Relaxed point defects in AgZnGaTe3 (Cm)

Each is one defect in a periodic cell, named by the atoms that it adds and removes. Nearby atoms may have rearranged, and its site needn't be the most stable one. Unless it was free, the lattice is the bulk crystal's, which may come from another functional.

One interstitial H atom (Ag8Ga8HTe24Zn8, charge +1), loosely relaxed in r2SCAN+rVV10:
49
Lattice="2.6803 8.6508 -5.662 2.6803 -8.6508 -5.662 -11.7948 0 -5.6093" pbc="T T T"
Te -5.13 -0.03 -14.493
Ga -5.916 -2.197 -13.103
Ga -5.919 2.139 -13.108
Te -1.156 -0.2 -12.951
H -1.292 1.496 -12.509
Ag 5.324 -0.047 -11.272
Ag -1.971 -2.171 -11.155
Ag -2.05 2.533 -11.009
Te -4.617 -6.506 -10.836
Te -4.67 -2.191 -10.799
Te 2.613 -0.046 -10.822
Te -4.707 2.121 -10.782
Te -4.639 6.426 -10.837
Zn -5.261 -4.37 -9.446
Zn 2.042 -2.213 -9.423
Zn -5.238 -0.051 -9.378
Zn 2.044 2.13 -9.443
Zn -5.255 4.3 -9.393
Te -0.566 -6.516 -8.9
Te -0.539 6.416 -8.892
Te -7.829 -4.361 -8.848
Te -0.552 -2.198 -8.83
Te -7.827 -0.031 -8.84
Te -0.543 2.123 -8.802
Te -7.838 4.298 -8.843
Ga -8.602 -2.194 -7.458
Ga -1.183 8.596 -7.508
Ga -1.316 -4.377 -7.449
Ga -1.36 -0.054 -7.424
Ga -8.605 2.13 -7.447
Ga -1.336 4.301 -7.424
Te -3.899 -4.339 -7.207
Te 3.326 -2.186 -7.172
Te 3.322 2.117 -7.186
Te -3.909 4.388 -7.155
Te -3.922 -0.022 -7.135
Ag 2.655 -4.363 -5.645
Ag -4.605 -2.204 -5.602
Ag 2.635 -0.029 -5.621
Ag -4.583 2.19 -5.646
Ag 2.637 4.277 -5.638
Te -0.053 -4.375 -5.172
Te -0.067 -0.042 -5.16
Te -0.064 4.285 -5.149
Zn -7.952 -0.033 -3.891
Zn -0.614 -2.211 -3.782
Zn -0.636 2.115 -3.767
Te 0.642 -2.206 -1.514
Te 0.639 2.112 -1.508

One interstitial H atom (Ag8Ga8HTe24Zn8, charge -1), loosely relaxed in r2SCAN+rVV10:
49
Lattice="2.6803 8.6508 -5.662 2.6803 -8.6508 -5.662 -11.7948 0 -5.6093" pbc="T T T"
Ag -6.336 0.023 -16.789
Te -5.095 0.117 -14.376
Ga -5.767 -2.134 -13.205
Ga 1.366 -0.004 -13.117
Te -1.196 0.005 -12.888
Te -8.344 -2.12 -12.824
Ga -6.01 2.799 -12.771
H -6.352 4.324 -12.037
Ag -1.857 -2.097 -11.252
Ag -1.799 2.158 -11.291
Ag -9.015 -0.035 -11.121
Te -4.57 -2.14 -10.857
Te 2.694 0.006 -10.863
Te -4.494 2.167 -10.745
Te -4.491 6.475 -10.742
Zn -5.075 -4.33 -9.499
Zn -5.292 0.003 -9.465
Zn 2.09 2.163 -9.464
Zn 2.089 -2.115 -9.415
Zn -5.074 4.321 -9.325
Te -7.691 -4.329 -9.049
Te -0.507 -6.514 -8.865
Te -0.508 -2.14 -8.865
Te -0.511 2.168 -8.863
Te -7.717 4.325 -8.913
Te -0.509 6.481 -8.86
Te -7.776 -0.126 -8.707
Ga -1.28 -4.327 -7.488
Ga -1.311 0.002 -7.455
Ga -8.447 2.132 -7.544
Ga -1.283 4.324 -7.443
Te -3.841 -4.322 -7.199
Te -3.873 -0.001 -7.226
Te -11.022 2.112 -7.161
Te 3.293 2.125 -7.169
Ga -8.682 -2.79 -7.117
Te -3.829 4.328 -7.052
Ag 2.678 -4.329 -5.807
Ag -4.477 -2.149 -5.625
Ag -4.537 2.104 -5.591
Ag 2.569 4.321 -5.647
Te -0.002 -4.327 -5.199
Te 0.014 -0.008 -5.201
Te -7.249 2.135 -5.197
Te -0.097 4.324 -5.116
Zn -0.592 -2.165 -3.806
Zn -7.972 -0.01 -3.806
Zn -0.59 2.114 -3.753
Te 0.614 -2.137 -1.513

One interstitial H atom (Ag8Ga8HTe24Zn8, atomic moments summing to 0.7 μB), loosely relaxed in r2SCAN+rVV10:
49
Lattice="2.6803 8.6508 -5.662 2.6803 -8.6508 -5.662 -11.7948 0 -5.6093" pbc="T T T"
Te -5.162 -0.038 -14.494
Ga -5.925 -2.191 -13.066
Ga -5.923 2.124 -13.088
Te -1.146 -0.267 -12.947
H -1.246 1.432 -12.567
Ag 5.28 -0.04 -11.285
Ag -9.132 -4.401 -11.227
Ag -9.114 4.334 -11.215
Ag -1.984 -2.198 -11.114
Ag -2.001 2.462 -11.044
Te -4.664 6.435 -10.851
Te -4.641 -6.543 -10.825
Te -4.683 -2.201 -10.763
Te 2.59 -0.042 -10.76
Te -4.676 2.113 -10.78
Zn -5.28 8.593 -9.483
Zn -5.251 -4.405 -9.43
Zn 2.049 -2.192 -9.403
Zn -5.222 -0.043 -9.356
Zn 2.073 2.114 -9.41
Zn -5.243 4.304 -9.411
Te -0.56 -6.28 -9.004
Te -7.824 -0.025 -8.851
Te -0.561 6.274 -8.935
Te -7.82 -4.379 -8.825
Te -0.547 -2.14 -8.806
Te -0.531 2.074 -8.801
Te -7.821 4.305 -8.804
Ga -1.3 -4.312 -7.47
Ga -8.613 -2.191 -7.473
Ga -1.323 4.253 -7.459
Ga -1.349 -0.04 -7.401
Ga -8.62 2.122 -7.441
Te -3.887 -4.35 -7.207
Te -3.902 4.411 -7.182
Te 3.318 -2.213 -7.132
Te -3.917 -0.02 -7.111
Te 3.324 2.142 -7.13
Ag -4.626 2.224 -5.697
Ag -4.631 -2.223 -5.621
Ag 2.588 -0.037 -5.621
Te -0.045 -4.395 -5.182
Te -0.03 4.339 -5.187
Te -0.112 -0.029 -5.111
Zn -0.675 -2.26 -3.795
Zn -0.667 2.21 -3.801
Ga -3.756 -0.007 -1.95
Te 0.634 -2.183 -1.542
Te 0.623 2.107 -1.536
